Tetragonal Y2TiMoO8 from first principles

Y2TiMoO8 was modelled from La2GeMoO8 (I-4; itself a constructed crystal) by replacing La by Y, then replacing Ge by Ti.

Method
Our DFT code relaxed the cell in HSE06, with our DFT code's soft PAW datasets, plane waves to 420 eV, Gaussian smearing of 0.02 eV, and energies, forces and stresses corrected to twice the k-points along each axis by r2SCAN's change. That geometry also served for local-orbital PBEsol+U (SIESTA; U = 3 eV on Ti 3d). A copy was also relaxed with r2SCAN (our DFT code).

Computing times, on virtual CPUs of a shared AMD EPYC server
Method | k-points | One run
HSE06 (our DFT code) | 4×4×4 | 52 s on 2 CPUs
r2SCAN (our DFT code) | 6×6×6 | 56 s on 1 CPU
PBEsol+U (SIESTA) | 6×6×6 | not given
r2SCAN-L (VASP) | 6×6×6 | not given
mBJ (VASP) | 6×6×6 | not given
DD-RSH-CAM (VASP) | 3×3×3 | not given
HSE06+BSE (VASP) | 5×5×5 | not given
One run is the wall time to compute the 12-atom cell from scratch, at fixed geometry with those k-points, plus any analysis of its bands, orbitals and charges, which differs between methods. One run of DD-RSH-CAM (VASP) leaves out the run for its permittivity. Semilocal runs correct the energies, forces and stresses of HSE06 (our DFT code) for a coarse k-mesh, and a single run's time leaves them out. The time of a method with +BSE in its name includes its semilocal bands and screening, but not the run whose gap it borrows.

Properties
Property | HSE06 | r2SCAN | PBEsol+U
Band gap (eV) | 3.96 | 2.77 | 2.48
Formation energy (eV/atom) | −3.091 | −3.266 | n/a
Volume per atom (Å³) | 12.08 | 12.12 | n/a
Harmonic-mean electron mass (m_e) | n/a | 2.919 | n/a
Highest TO phonon at Γ (cm⁻¹) | 918 | 882 | n/a

In HSE06 the gap is indirect. The hybrid DD-RSH-CAM in the program VASP disagrees on the band gap, giving 5.10 eV. Excitons were added by the Bethe-Salpeter equation (HSE06+BSE, in VASP), on r2SCAN bands moved rigidly to the gap of HSE06. In tests, such excitons' binding energies lay 10 to 90% above those of published calculations. The ions are held still. In a polar crystal their screening weakens the real binding, at times severalfold if it is well under 1 eV. The equation's k-mesh and limited bands can put its refractive index 5% off, or 10% near the absorption edge. HSE06's gap is often 1 to 3 eV too narrow in a wide-gap crystal, and about 1 eV in a thin film, which puts the excitons too low by as much, and an index up to 15% too high. In HSE06+BSE, the lowest direct exciton's binding energy is 0.89 eV and the mean refractive index at 589 nm is 2.21. The binding energy counts from the smallest direct gap, and that exciton is dark or weak.

Stability
At 0 K, HSE06 finds no imaginary vibration at the zone centre, though PBEsol in our DFT code finds it unstable against strain.

Structure
{"space_group": "I-4 (No. 82)", "abc_angstrom": [5.128, 5.128, 11.023], "angles": [90, 90, 90], "sites": [["O", "8g", 0.2524, 0.1588, 0.1668], ["O", "8g", 0.1676, 0.2537, 0.412], ["Ti", "2b", 0, 0, 0.5], ["Mo", "2d", 0.5, 0, 0.25], ["Y", "2a", 0, 0, 0], ["Y", "2c", 0, 0.5, 0.25]]}